Relaxed structures from a DFT study of an O vacancy near the interface of Al2O3 on As-terminated In0.5Ga0.5As(001)

They can include metastable forms and reference structures, such as a clean host or a free molecule. Learned potentials proposed many of the starting structures, and made any amorphous part.

A periodic cell (Al58As56Ga24H4In24O80), relaxed in r2SCAN:
246
Lattice="11.849 0 0 0 11.7451 0 -0.5169 -0.4714 31.2563" pbc="T T T"
As 0.943 0.705 0.236
As 7.957 2.019 0.163
As 4.187 4.715 0.226
As 8.116 7.768 0.222
As 10.658 4.801 0.326
As 0.676 6.48 0.329
H 5.29 5.739 0.446
As 9.631 9.696 0.62
As 3.471 9.352 0.684
In 11.803 2.75 1.543
In 5.789 8.711 1.592
Ga 2.648 11.462 1.649
Ga 8.536 -0.011 1.725
In 5.739 2.928 1.65
Ga 2.591 5.725 1.831
Ga 9.037 5.915 1.805
In 11.749 8.544 1.805
As 4.116 1.31 3.016
As 10.082 1.381 3.099
As 7.404 4.403 3.084
As 4.162 7.167 3.18
As 7.266 10.174 3.212
As 1.413 4.127 3.271
As 1.37 10.1 3.305
As 10.145 7.287 3.464
Ga 8.693 2.831 4.567
In 5.656 11.662 4.64
Ga 2.843 2.738 4.658
In 5.715 5.696 4.667
Ga 2.802 8.628 4.675
In 11.574 11.606 4.659
In 11.71 5.646 4.752
Ga 8.665 8.74 4.751
As 1.414 1.296 6.112
As 7.317 1.369 6.082
As 7.28 7.221 6.146
As 4.117 10.153 6.143
As 4.163 4.205 6.167
As 10.019 4.235 6.155
As 1.441 7.178 6.17
As 10.027 10.178 6.211
Ga 8.655 -0.081 7.605
In 11.671 2.779 7.588
Ga 2.786 5.703 7.604
Ga 8.663 5.755 7.596
In 5.713 8.701 7.635
In 11.66 8.658 7.619
Ga 2.752 11.596 7.618
In 5.756 2.775 7.652
As 4.127 1.314 9.111
As 10.046 1.349 9.072
As 1.396 4.27 9.075
As 7.315 4.303 9.107
As 4.118 7.19 9.075
As 10.024 7.212 9.091
As 1.395 10.14 9.104
As 7.309 10.194 9.095
In 11.635 -0.12 10.548
Ga 2.763 2.814 10.543
Ga 8.71 2.837 10.531
In 11.608 5.708 10.543
Ga 2.753 8.635 10.546
In 5.73 -0.12 10.62
In 5.69 5.756 10.585
Ga 8.672 8.724 10.555
As 1.353 1.398 12.006
As 7.36 1.415 12.035
As 1.334 7.189 12.006
As 7.286 7.258 12.025
As 4.143 10.073 12.018
As 10.053 4.236 12.072
As 4.104 4.265 12.067
As 10.054 10.182 12.05
Ga 2.744 -0.138 13.331
Ga 8.644 5.756 13.425
Ga 8.747 -0.011 13.505
Ga 2.647 5.704 13.482
In -0.221 8.671 13.51
In -0.196 2.806 13.62
In 5.792 2.873 13.552
In 5.738 8.684 13.614
As 4.117 1.284 14.767
As 3.971 7.168 14.932
As 9.949 7.188 14.932
As 1.357 10.262 14.864
As 7.406 10.304 14.947
As 1.351 4.294 15.137
As 7.309 4.464 15.057
As 10.088 1.37 15.192
Ga 2.836 8.911 16.293
In 5.588 -0.142 16.374
Ga 2.777 2.595 16.37
Ga 8.652 8.722 16.4
Ga 8.668 2.995 16.509
In 5.486 5.764 16.542
In 11.49 5.793 16.527
In -0.077 -0.126 16.672
As 0.774 7.946 17.592
As 6.507 7.991 17.582
H 8.334 0.402 17.703
As 2.149 0.641 17.75
As 4.546 3.597 17.705
As 7.244 1.453 17.775
As 4.636 9.662 17.876
As 10.666 9.442 18.026
As 9.963 4.582 18.312
H 1.12 7.641 19.035
Al 3.035 4.071 19.414
O 9.536 -0.051 19.59
O 1.42 4.762 19.76
O 0 2.067 19.91
Al -0.153 3.86 19.901
O 6.957 6.029 19.908
Al 1.604 1.202 20.009
Al 6.942 7.923 19.976
Al 8.706 5.836 20.113
Al 7.438 1.863 20.211
O 6.942 9.712 20.171
O 4.503 0.404 20.26
O 8.917 7.619 20.311
Al 10.376 1.189 20.413
Al 8.289 10.846 20.423
O 9.112 2.465 20.526
O 2.776 2.586 20.508
O 3.843 5.25 20.544
Al 10.268 8.824 20.543
Al 5.593 10.881 20.62
O 6.046 2.858 20.697
Al 4.471 2.004 20.758
O 7.091 0.271 20.949
Al 5.504 5.816 20.907
Al 2.147 5.887 21.077
O 5.457 7.591 21.14
O 1.296 0.041 21.238
O 2.625 7.568 21.387
O -0.068 9.083 21.485
O 11.162 3.938 21.625
O 9.326 9.983 21.564
O 8.79 5.108 21.75
O 0.392 6.438 21.658
O 4.711 10.086 21.995
Al 9.318 3.42 22.056
Al 4.103 8.364 22.054
O 10.55 0.747 22.154
Al 0.816 10.52 22.247
Al 1.07 7.945 22.341
O 6.224 5.105 22.355
O 4.364 2.648 22.481
Al 6.138 3.349 22.483
O 2.018 4.82 22.537
O 7.77 2.572 22.626
Al 0.212 5.037 22.71
Al 2.718 3.254 22.818
O 2.01 9.46 22.967
Al 9.835 10.843 23.027
O 1.246 2.425 23.225
Al 7.87 5.914 23.171
Al 11.452 1.826 23.256
O 10.113 2.922 23.647
Al 4.813 10.999 23.562
O 5.909 0.761 23.724
O 3.928 7.692 23.739
O -0.345 10.739 23.671
O 8.512 -0.06 23.863
Al 7.531 1.414 23.944
O 3.553 0.509 24.131
O 0.967 7.55 24.118
O 6.025 3.223 24.307
Al 9.462 7.663 24.276
O 9.236 9.397 24.26
O 6.172 9.966 24.26
Al 4.648 1.957 24.447
O 11.42 5.151 24.385
O 6.648 6.504 24.442
O 8.315 4.726 24.471
O 3.16 3.2 24.623
Al 2.485 8.654 24.564
O 3.806 9.948 24.819
Al 7.81 10.284 24.766
O 0.036 1.337 24.928
Al 9.939 4.186 24.882
Al 5.026 6.978 24.904
Al 6.45 4.78 25.099
Al 1.585 2.249 25.193
Al -0.092 -0.35 25.3
O 4.681 5.336 25.434
Al 0.387 6.468 25.465
Al 3.091 -0.344 25.681
O 7.94 1.64 25.723
O 10.373 7.191 25.718
Al 3.119 4.532 25.89
O 2.111 5.951 25.944
Al 5.397 9.769 25.897
O 1.391 10.68 25.864
O 2.498 1.196 26.343
O 4.969 1.902 26.253
O 1.211 3.544 26.295
O 5.236 8.05 26.327
O 2.193 8.427 26.326
O 10.386 0.023 26.421
O 9.924 3.385 26.447
O 7.254 10.101 26.431
Al 9.548 1.625 26.559
Al 6.588 2.363 26.656
O 6.758 4.129 26.704
O 4.512 11.006 26.853
O 0.287 6.751 27.384
O 11.219 9.33 27.362
Al 1.202 9.593 27.388
Al 3.565 1.978 27.546
O 3.504 3.784 27.504
Al 2.165 7.008 27.502
Al 10.448 7.742 27.452
Al 10.752 10.935 27.991
Al 1.187 3.556 28.051
Al 5.194 7.593 28.06
O 8.65 8.326 28.065
Al 7.857 9.925 28.08
O 3.831 6.494 28.248
O 9.446 1.842 28.347
O 6.973 1.989 28.321
Al 9.727 3.644 28.311
Al 6.747 4.83 28.299
O 6.62 6.59 28.421
O 0.598 11.192 28.354
O -0.456 4.09 28.604
Al 4.852 11.143 28.608
O 1.945 2.066 28.703
O 8.456 4.844 28.708
O 1.881 8.5 28.689
O 9.139 11.039 28.667
O 1.772 5.154 28.772
O 4.561 1.266 28.874
O 10.246 6.694 28.907
O 4.779 9.122 28.851
O 6.678 11.062 28.854
Al 3.63 4.839 28.985
Al -0.008 5.803 29.044
Al 8.029 0.724 29.119
Al 8.434 6.783 29.093
O 5.465 4.06 29.216
O 3.087 11.025 29.224
Al 1.668 0.433 29.414
Al 5.768 2.314 29.622
Al 3.144 9.281 29.648
H 9.502 9.471 30.442

A periodic cell (Al58As56Ga24H4In24O80), relaxed in r2SCAN:
246
Lattice="11.849 0 0 0 11.7451 0 -0.5169 -0.4714 31.2563" pbc="T T T"
As 0.932 0.736 0.216
As 4.127 4.701 0.201
As 8.12 7.738 0.246
As 7.946 2.056 0.25
As 10.638 4.819 0.39
H 5.235 5.723 0.402
As 0.655 6.493 0.469
As 3.472 9.351 0.628
As 9.602 9.697 0.637
In 11.799 2.749 1.564
In 5.791 8.713 1.557
Ga 2.647 11.463 1.601
In 5.714 2.937 1.691
Ga 8.521 -0.005 1.754
Ga 2.61 5.71 1.892
Ga 9.004 5.932 1.851
In 11.692 8.599 1.878
As 4.101 1.297 3.016
As 10.084 1.378 3.114
As 7.386 4.413 3.112
As 4.178 7.183 3.178
As 7.251 10.165 3.214
As 1.411 4.113 3.297
As 1.392 10.125 3.3
As 10.133 7.278 3.509
Ga 8.689 2.826 4.579
In 5.654 11.659 4.646
Ga 2.844 2.721 4.677
In 5.711 5.713 4.693
Ga 2.806 8.634 4.676
In 11.588 11.612 4.673
In 11.715 5.64 4.781
Ga 8.652 8.744 4.77
As 1.421 1.289 6.13
As 7.322 1.358 6.083
As 4.124 10.145 6.147
As 4.167 4.197 6.167
As 10.02 4.223 6.163
As 1.453 7.18 6.17
As 7.283 7.222 6.165
As 10.038 10.174 6.207
Ga 8.668 -0.092 7.605
In 11.674 2.771 7.603
Ga 2.793 5.695 7.605
Ga 8.669 5.746 7.606
In 11.666 8.651 7.623
Ga 2.759 11.581 7.629
In 5.763 2.765 7.653
In 5.716 8.697 7.653
As 4.141 1.296 9.106
As 10.058 1.326 9.073
As 1.407 4.263 9.073
As 7.325 4.287 9.103
As 4.128 7.169 9.074
As 10.039 7.198 9.089
As 1.406 10.122 9.106
As 7.331 10.18 9.092
Ga 2.775 2.798 10.535
Ga 8.719 2.815 10.524
In 11.622 5.699 10.55
Ga 2.764 8.611 10.547
In 5.75 -0.139 10.614
In 11.649 -0.14 10.556
In 5.698 5.73 10.586
Ga 8.689 8.705 10.56
As 1.381 1.378 11.996
As 7.364 1.403 12.024
As 1.361 7.163 12.011
As 7.301 7.224 12.012
As 4.173 10.042 11.997
As 4.118 4.234 12.064
As 10.071 4.203 12.051
As 10.072 10.158 12.051
Ga 2.786 -0.164 13.306
Ga 8.656 5.71 13.406
Ga 8.755 -0.023 13.486
Ga 2.669 5.667 13.492
In -0.191 8.65 13.516
In -0.17 2.788 13.607
In 5.791 2.837 13.563
In 5.745 8.635 13.604
As 4.133 1.24 14.791
As 1.424 10.247 14.825
As 4.002 7.11 14.946
As 9.965 7.135 14.878
As 7.407 10.267 14.895
As 10.121 1.341 15.149
As 1.381 4.247 15.149
As 7.313 4.422 15.057
Ga 8.779 8.778 16.318
Ga 2.847 8.857 16.285
In 5.616 -0.211 16.374
Ga 2.776 2.517 16.411
Ga 8.69 2.933 16.466
In 11.521 5.79 16.496
In -0.1 -0.233 16.621
In 5.52 5.72 16.589
As 0.745 7.983 17.513
As 6.593 7.964 17.537
H 8.416 0.325 17.725
As 2.114 0.581 17.786
As 7.312 1.365 17.759
As 4.554 3.508 17.759
As 10.626 9.469 17.933
As 4.672 9.592 17.877
As 9.973 4.535 18.266
H 1.064 7.692 18.966
Al 2.993 3.962 19.43
O 9.6 -0.195 19.738
O 1.396 4.682 19.747
O 6.897 5.899 19.85
Al -0.177 3.771 19.866
Al 6.924 7.858 19.941
O -0.011 1.985 19.956
Al 8.652 5.739 20.019
Al 1.561 1.075 20.074
Al 7.465 1.758 20.181
O 6.95 9.631 20.193
O 4.524 0.364 20.297
Al 10.392 1.094 20.504
O 9.119 2.379 20.529
O 3.811 5.175 20.541
O 8.76 7.497 20.508
Al 8.345 10.687 20.514
O 2.734 2.51 20.639
Al 5.635 10.839 20.617
Al 4.49 1.977 20.739
O 6.096 2.802 20.704
O 7.132 0.184 20.947
Al 5.462 5.752 20.858
Al 2.126 5.856 21.034
O 5.446 7.519 21.079
O 1.141 -0.095 21.283
O 2.633 7.532 21.402
O 11.145 3.872 21.601
O 0.387 6.403 21.601
O 8.767 5.013 21.67
Al 9.832 8.249 21.795
O -0.293 8.92 21.864
O 9.152 9.917 21.88
Al 9.332 3.344 22.042
Al 4.14 8.333 22.002
O 4.74 10.048 22.004
O 10.486 0.801 22.288
O 6.201 5.116 22.393
Al 1.084 7.868 22.391
Al 0.678 10.421 22.374
O 4.404 2.65 22.486
Al 6.16 3.316 22.459
O 1.991 4.772 22.493
Al 0.191 5.001 22.629
O 7.79 2.572 22.662
Al 2.713 3.206 22.742
Al 7.824 5.888 22.926
O 1.959 9.409 23.033
Al 9.762 10.903 23.208
O 1.242 2.434 23.321
Al 11.402 1.889 23.36
Al 4.806 10.977 23.571
O 5.894 0.747 23.74
O 10.089 3.046 23.703
O 4.123 7.725 23.706
O 11.44 10.789 23.808
O 8.479 0.031 24.018
Al 7.475 1.48 24.021
O 3.536 0.512 24.11
O 7.132 7.148 24.1
O 1.255 7.302 24.087
O 6.094 3.145 24.311
O -0.391 5.181 24.315
Al 4.634 1.933 24.436
O 8.269 4.88 24.403
Al 8.958 7.711 24.431
O 6.153 10.003 24.353
O 9.116 9.453 24.504
O 3.239 3.309 24.614
Al 2.606 8.567 24.558
Al 5.447 7.216 24.748
O 3.788 9.97 24.846
Al 9.944 4.359 24.92
Al 7.745 10.42 24.94
O -0.048 1.439 25.043
Al 6.669 4.578 25.144
Al 1.532 2.407 25.216
O 5.159 5.508 25.256
Al 0.843 6.077 25.316
Al -0.117 -0.261 25.403
Al 3.031 -0.298 25.667
O 7.907 1.677 25.81
Al 3.635 4.629 25.799
O 9.641 6.95 25.836
O 2.507 5.909 25.929
O 1.366 10.745 25.931
Al 5.344 9.856 25.981
O 0.998 3.71 26.24
O 2.466 1.307 26.275
O 4.951 1.948 26.261
O 5.369 8.094 26.298
O 2.257 8.44 26.317
O 10.323 0.037 26.48
O 9.856 3.485 26.455
Al 9.547 1.68 26.589
O 7.13 10.271 26.578
Al 6.56 2.291 26.789
O 6.802 4.058 26.784
O 0.32 6.698 26.902
O 4.428 11.109 26.873
Al 10.593 7.537 27.182
O 11.156 9.237 27.241
Al 1.148 9.548 27.332
O 3.546 3.856 27.439
Al 3.512 2.034 27.532
Al 2.17 6.98 27.468
Al 1.112 3.658 27.978
Al 5.228 7.614 28.03
Al 10.633 10.807 27.977
O 3.856 6.521 28.238
Al 7.702 10.012 28.241
Al 9.702 3.706 28.313
O 8.408 8.451 28.331
O 9.394 1.928 28.365
Al 6.761 4.831 28.369
O 6.601 6.568 28.418
O 0.473 11.116 28.367
O 6.91 2.002 28.452
O 1.862 2.13 28.609
Al 4.761 11.207 28.64
O 11.365 4.108 28.681
O 1.704 5.291 28.688
O 1.781 8.433 28.655
O 9.063 11.099 28.72
O 8.47 4.905 28.765
O 10.339 6.75 28.781
O 4.712 9.148 28.768
O 4.461 1.329 28.898
Al 3.632 4.886 28.97
O 6.556 11.155 29.006
Al 8.447 6.856 29.078
Al 8.02 0.79 29.217
O 5.432 4.084 29.238
O 2.982 11.028 29.173
Al 1.559 0.451 29.341
Al -0.071 5.752 29.307
Al 3.069 9.265 29.576
Al 5.672 2.338 29.719
H 9.509 9.435 30.465

A periodic cell (Al58As56Ga24H4In24O80, charge +2), relaxed in r2SCAN:
246
Lattice="11.849 0 0 0 11.7451 0 -0.5169 -0.4714 31.2563" pbc="T T T"
As 7.948 2.062 0.116
As 8.355 7.893 0.094
As 4.15 4.735 0.219
As 0.901 0.688 0.299
As 10.649 4.865 0.345
H 5.235 5.788 0.377
As 0.63 6.563 0.375
As 9.787 9.87 0.575
As 3.743 9.504 0.963
In 6.25 8.973 1.313
In -0.011 2.83 1.552
In 5.745 2.983 1.579
Ga 8.605 0.141 1.703
Ga 2.523 5.779 1.753
Ga 9.079 6.001 1.819
In 11.747 8.659 1.863
Ga 2.582 11.652 1.857
As 3.906 7.635 2.717
As 4.164 1.435 3.046
As 7.391 4.519 2.983
As 10.079 1.558 3.092
As 7.383 10.325 3.212
As 1.432 4.233 3.265
As 1.294 10.252 3.377
As 10.156 7.378 3.474
In 5.691 0.005 4.646
Ga 8.681 2.977 4.584
In 5.872 5.887 4.614
In 11.538 0.092 4.713
Ga 2.877 2.877 4.66
Ga 2.745 8.801 4.683
In 11.729 5.74 4.769
Ga 8.746 8.886 4.767
As 4.197 4.447 6.043
As 1.462 1.446 6.11
As 7.333 1.487 6.056
As 1.462 7.293 6.145
As 7.323 7.41 6.137
As 4.143 10.25 6.118
As 10.031 4.343 6.151
As 10.074 10.317 6.223
Ga 2.787 -0.033 7.613
Ga 8.677 0.04 7.619
In 11.695 2.897 7.616
In 5.781 2.954 7.591
Ga 2.816 5.849 7.604
Ga 8.691 5.864 7.607
In 11.705 8.784 7.635
In 5.723 8.831 7.669
As 4.17 1.459 9.042
As 1.44 4.396 9.048
As 10.084 1.441 9.067
As 7.344 4.414 9.085
As 4.157 7.287 9.073
As 10.06 7.326 9.064
As 1.446 10.255 9.092
As 7.349 10.306 9.084
Ga 2.8 2.92 10.526
Ga 8.741 2.927 10.524
In 11.642 5.821 10.546
In -0.175 -0.029 10.565
In 5.768 0.011 10.593
In 5.72 5.842 10.602
Ga 2.791 8.734 10.551
Ga 8.71 8.819 10.566
As 1.413 1.491 11.98
As 7.39 1.514 12.018
As 10.099 4.312 12.034
As 1.386 7.278 11.996
As 7.334 7.328 12.008
As 4.211 10.166 11.969
As 10.101 10.256 12.044
As 4.147 4.333 12.059
Ga 2.818 -0.059 13.296
Ga 8.681 5.802 13.417
Ga 8.778 0.069 13.489
Ga 2.69 5.768 13.485
In -0.172 8.74 13.531
In -0.147 2.889 13.605
In 5.817 2.934 13.581
In 5.77 8.742 13.598
As 4.162 1.325 14.79
As 1.468 10.336 14.805
As 4.033 7.206 14.927
As 9.995 7.214 14.888
As 7.436 10.351 14.893
As 10.153 1.423 15.136
As 1.416 4.336 15.138
As 7.348 4.505 15.069
Ga 2.87 8.937 16.289
Ga 8.802 8.857 16.33
In 5.647 -0.127 16.377
Ga 2.811 2.602 16.42
Ga 8.734 3.006 16.484
In 11.555 5.854 16.506
In -0.054 -0.158 16.602
In 5.527 5.798 16.589
As 6.61 8.02 17.544
As 0.779 8.057 17.5
H 8.441 0.389 17.744
As 2.169 0.637 17.782
As 7.335 1.434 17.764
As 4.584 3.584 17.759
As 10.669 9.554 17.917
As 4.71 9.67 17.88
As 10.042 4.539 18.254
H 1.111 7.786 18.953
Al 3.053 3.942 19.492
O 9.588 -0.276 19.82
O 1.446 4.644 19.804
O 0.009 1.945 19.907
Al -0.127 3.739 19.888
O 6.889 5.864 19.866
Al 8.66 5.719 19.972
Al 6.905 7.8 19.954
Al 1.58 1.02 20.093
Al 7.435 1.752 20.203
O 6.892 9.57 20.234
O 4.456 0.341 20.379
Al 10.381 1.099 20.408
O 8.767 7.5 20.379
O 9.107 2.358 20.49
Al 8.276 10.623 20.522
Al 5.551 10.771 20.589
O 2.759 2.484 20.731
O 3.855 5.115 20.654
O 6.087 2.805 20.771
O 7.076 0.148 20.904
Al 4.511 1.94 20.86
Al 5.52 5.7 20.968
Al 2.155 5.795 21.12
O 5.44 7.466 21.14
O 1.059 -0.179 21.25
O 2.608 7.476 21.491
O 8.844 4.921 21.576
O 11.216 3.73 21.652
O 0.389 6.3 21.655
Al 9.664 8.163 21.852
O 11.449 8.796 21.906
O 9.061 9.877 21.949
O 4.66 9.985 22.002
Al 9.339 3.274 22.052
Al 4.135 8.248 22.074
O 10.457 0.89 22.229
Al 0.602 10.31 22.324
Al 1.007 7.781 22.447
O 6.316 5.129 22.504
O 4.446 2.616 22.584
Al 6.23 3.323 22.551
O 2.014 4.72 22.583
O 7.811 2.445 22.659
Al 0.21 4.908 22.683
Al 2.726 3.141 22.753
Al 8.165 5.97 22.886
Al 9.781 11.12 22.95
O 1.853 9.348 23.076
Al 11.407 1.946 23.324
O 1.259 2.354 23.318
Al 4.752 10.917 23.556
O 10.087 3.038 23.735
O 11.32 10.741 23.722
O 5.894 0.661 23.777
O 4.053 7.662 23.806
O 8.473 -0.171 23.997
Al 7.5 1.343 24.006
O 3.523 0.458 24.134
O 1.191 7.257 24.177
O 8.343 4.846 24.303
O 6.04 9.857 24.318
Al 4.643 1.887 24.435
O 6.149 3.129 24.396
O -0.366 5.115 24.368
Al 2.51 8.53 24.594
O 3.18 3.174 24.654
O 3.7 9.922 24.86
Al 7.667 10.216 24.852
O -0.088 1.369 24.996
Al 9.926 4.381 24.978
O 6.93 6.734 25.032
Al 5.169 7.053 25.021
O 8.815 8.972 24.961
Al 6.665 4.791 25.062
Al 1.516 2.304 25.213
Al -0.17 -0.342 25.31
O 4.932 5.326 25.308
Al 0.832 5.995 25.379
Al 2.951 -0.371 25.667
O 7.957 1.597 25.745
Al 8.324 7.567 25.797
Al 3.5 4.458 25.858
O 1.278 10.64 25.909
O 2.473 5.829 26.017
Al 5.225 9.814 25.97
O 9.648 6.482 26.136
O 2.401 1.198 26.314
O 4.928 1.857 26.265
O 1.013 3.597 26.279
O 2.211 8.362 26.387
O 10.344 -0.053 26.463
Al 9.576 1.6 26.528
O 9.858 3.397 26.459
O 5.149 8.092 26.479
O 6.96 10.31 26.503
Al 6.573 2.339 26.59
O 6.826 4.102 26.707
O 4.253 10.954 26.982
O 0.348 6.545 27.056
Al 10.662 7.395 27.255
O 11.155 9.103 27.276
Al 1.135 9.469 27.372
Al 3.513 1.882 27.53
O 3.478 3.701 27.503
Al 2.183 6.899 27.522
O 8.277 8.202 27.722
Al 10.641 10.711 27.926
Al 1.102 3.506 28.021
Al 7.649 9.899 28.053
Al 5.146 7.537 28.177
O 9.388 1.797 28.331
O 6.889 1.882 28.268
Al 9.673 3.601 28.27
Al 6.726 4.748 28.329
O 3.81 6.412 28.338
O 0.476 10.983 28.422
O 6.55 6.493 28.506
O 9.021 10.906 28.616
O 1.831 1.975 28.672
O 11.327 4.019 28.678
O 8.447 4.831 28.737
Al 4.706 11.056 28.721
O 1.698 5.114 28.771
O 1.765 8.335 28.751
O 4.438 1.178 28.922
Al 8.439 6.738 28.939
O 10.304 6.74 28.868
Al 3.586 4.748 28.999
O 4.652 9.014 29.025
O 6.539 10.976 28.984
Al 7.989 0.672 29.066
O 5.426 3.957 29.205
Al -0.068 5.672 29.228
Al 1.54 0.334 29.418
O 2.967 10.886 29.45
Al 5.713 2.21 29.571
Al 3 9.112 29.742
H 9.758 9.606 30.424

A periodic cell (Al58As56Ga24H4In24O80, charge +2), relaxed in r2SCAN:
246
Lattice="11.849 0 0 0 11.7451 0 -0.5169 -0.4714 31.2563" pbc="T T T"
As 7.944 2.055 0.212
As 4.11 4.709 0.162
As 0.591 6.532 0.19
As 8.296 7.799 0.179
As 0.938 0.72 0.268
As 10.625 4.821 0.289
H 5.195 5.757 0.357
As 9.722 9.795 0.6
As 3.742 9.515 0.914
In 6.206 8.88 1.408
In -0.021 2.827 1.538
In 5.691 2.984 1.601
Ga 2.451 5.78 1.646
Ga 8.584 0.083 1.733
Ga 9.091 5.949 1.821
In 11.753 8.572 1.78
Ga 2.563 11.622 1.839
As 3.871 7.62 2.632
As 4.142 1.401 3.048
As 7.384 4.483 2.986
As 10.084 1.519 3.082
As 1.427 4.244 3.232
As 7.361 10.29 3.249
As 1.259 10.199 3.324
As 10.175 7.342 3.461
Ga 2.857 2.865 4.63
Ga 8.679 2.934 4.573
Ga 2.732 8.775 4.635
In 5.674 -0.013 4.66
In 11.54 0.048 4.694
In 5.904 5.812 4.67
In 11.728 5.714 4.769
Ga 8.759 8.848 4.756
As 4.178 4.408 6.049
As 1.45 1.424 6.088
As 7.328 1.46 6.06
As 10.022 4.313 6.141
As 1.468 7.27 6.129
As 7.332 7.389 6.145
As 4.118 10.216 6.101
As 10.074 10.287 6.218
Ga 2.771 -0.058 7.595
Ga 8.671 0.008 7.612
In 5.769 2.92 7.593
In 11.682 2.864 7.602
Ga 2.807 5.828 7.599
Ga 8.69 5.833 7.606
In 11.706 8.755 7.621
In 5.707 8.807 7.655
As 4.154 1.425 9.036
As 1.425 4.368 9.036
As 10.071 1.414 9.061
As 7.331 4.388 9.081
As 4.148 7.263 9.068
As 10.057 7.3 9.058
As 1.434 10.233 9.085
As 7.334 10.279 9.075
Ga 2.782 2.892 10.514
Ga 8.725 2.9 10.515
In 11.632 5.791 10.538
Ga 2.778 8.711 10.542
In 11.658 -0.057 10.558
In 5.75 -0.019 10.586
In 5.707 5.815 10.596
Ga 8.697 8.793 10.553
As 1.395 1.466 11.972
As 7.372 1.487 12.009
As 4.125 4.307 12.049
As 10.081 4.288 12.026
As 1.372 7.255 11.988
As 7.319 7.306 11.998
As 4.191 10.141 11.968
As 10.083 10.23 12.039
Ga 2.791 -0.086 13.292
Ga 8.665 5.782 13.405
Ga 8.756 0.044 13.48
Ga 2.671 5.744 13.477
In -0.187 8.715 13.522
In -0.167 2.864 13.594
In 5.794 2.906 13.566
In 5.755 8.717 13.589
As 4.137 1.302 14.781
As 1.439 10.315 14.808
As 4.015 7.183 14.919
As 9.977 7.192 14.882
As 7.414 10.329 14.889
As 7.321 4.487 15.049
As 10.128 1.405 15.127
As 1.384 4.32 15.13
Ga 8.783 8.834 16.322
Ga 2.852 8.913 16.278
In 5.612 -0.158 16.369
Ga 2.776 2.586 16.394
Ga 8.695 2.987 16.461
In 11.523 5.835 16.513
In -0.094 -0.177 16.604
In 5.51 5.775 16.576
As 0.758 8.033 17.501
As 6.602 7.996 17.539
H 8.418 0.367 17.693
As 7.314 1.407 17.736
As 4.546 3.565 17.745
As 2.118 0.641 17.767
As 10.642 9.526 17.925
As 4.69 9.633 17.875
As 9.983 4.535 18.267
H 1.095 7.763 18.953
Al 2.979 3.944 19.44
O 9.548 -0.221 19.729
O 1.377 4.652 19.78
Al -0.19 3.735 19.887
O 6.874 5.87 19.859
O -0.029 1.946 19.966
Al 8.632 5.704 20.021
Al 6.897 7.818 19.953
Al 1.552 1.045 20.075
Al 7.441 1.731 20.165
O 6.916 9.583 20.225
O 4.46 0.315 20.312
Al 10.363 1.056 20.489
O 9.098 2.349 20.528
O 8.746 7.46 20.5
Al 8.302 10.654 20.514
O 3.788 5.133 20.58
Al 5.581 10.787 20.599
O 2.723 2.489 20.664
O 6.062 2.762 20.706
Al 4.469 1.923 20.762
O 7.08 0.154 20.915
Al 5.441 5.708 20.874
Al 2.1 5.808 21.078
O 5.415 7.473 21.1
O 1.146 -0.142 21.275
O 2.593 7.481 21.45
O 11.135 3.82 21.631
O 8.748 4.972 21.674
O 0.356 6.347 21.672
Al 9.822 8.216 21.769
O -0.302 8.876 21.859
O 9.136 9.879 21.865
Al 9.314 3.304 22.043
Al 4.106 8.279 22.027
O 4.7 9.995 22.008
O 10.472 0.747 22.274
O 6.182 5.065 22.412
Al 1.044 7.817 22.445
Al 0.681 10.371 22.36
O 4.391 2.578 22.51
Al 6.14 3.266 22.463
O 1.98 4.725 22.538
O 7.77 2.529 22.661
Al 2.695 3.147 22.724
Al 0.181 4.935 22.686
Al 7.805 5.838 22.935
O 1.938 9.357 23.068
Al 9.764 10.871 23.176
Al 11.392 1.836 23.343
O 1.231 2.373 23.317
Al 4.781 10.914 23.568
O 5.883 0.676 23.739
O 10.07 2.984 23.708
O 4.084 7.671 23.742
O 11.432 10.732 23.795
O 8.465 -0.029 23.989
Al 7.466 1.419 24.001
O 3.518 0.432 24.132
O 7.113 7.093 24.121
O 1.166 7.301 24.18
O 6.074 3.079 24.325
Al 4.617 1.859 24.425
O 8.247 4.829 24.419
O 11.442 5.117 24.381
Al 8.963 7.668 24.396
O 6.121 9.928 24.353
O 9.108 9.406 24.504
O 3.221 3.225 24.625
Al 2.569 8.518 24.597
Al 5.428 7.168 24.761
Al 9.914 4.286 24.924
O 3.772 9.902 24.884
Al 7.722 10.363 24.898
O -0.054 1.364 25.023
Al 6.631 4.53 25.135
Al 1.53 2.321 25.214
O 5.116 5.459 25.269
Al -0.113 -0.336 25.386
Al 0.74 6.083 25.415
Al 3.011 -0.381 25.691
O 7.929 1.614 25.786
Al 3.582 4.565 25.785
O 9.696 6.942 25.799
O 2.428 5.83 25.959
Al 5.328 9.802 25.987
O 1.346 10.646 25.96
O 2.449 1.213 26.299
O 4.957 1.799 26.252
O 1 3.574 26.288
O 5.367 8.045 26.333
O 2.244 8.35 26.382
O 10.371 -0.003 26.514
O 9.836 3.427 26.464
Al 9.562 1.626 26.576
O 7.124 10.246 26.555
Al 6.564 2.21 26.739
O 6.77 3.984 26.773
O 4.363 10.958 26.971
O 0.272 6.605 27.125
Al 10.313 7.661 27.265
O 11.171 9.217 27.316
O 3.597 3.75 27.407
Al 1.159 9.46 27.389
Al 3.542 1.932 27.511
Al 2.218 6.886 27.501
Al 1.118 3.52 28.013
Al 5.227 7.534 28.045
Al 10.708 10.816 28.016
O 8.541 8.353 28.115
O 3.886 6.419 28.235
Al 7.766 9.937 28.171
Al 9.702 3.642 28.315
O 6.911 1.872 28.398
O 9.409 1.855 28.37
Al 6.746 4.751 28.351
O 6.62 6.51 28.432
O 0.562 11.04 28.444
O 11.369 4.069 28.638
O 1.913 2.029 28.665
O 1.771 5.156 28.657
O 1.818 8.336 28.744
O 9.098 11.022 28.721
Al 4.779 11.083 28.715
O 8.442 4.818 28.76
O 10.234 6.683 28.764
O 4.466 1.211 28.906
Al 3.637 4.768 28.931
Al -0.039 5.805 28.898
O 4.717 8.997 28.913
Al 8.423 6.769 29.021
O 6.592 11.003 29.025
Al 8.047 0.717 29.19
O 5.443 3.983 29.235
Al 1.643 0.369 29.429
O 3.058 10.89 29.441
Al 5.696 2.235 29.664
Al 3.091 9.105 29.694
H 9.615 9.528 30.425
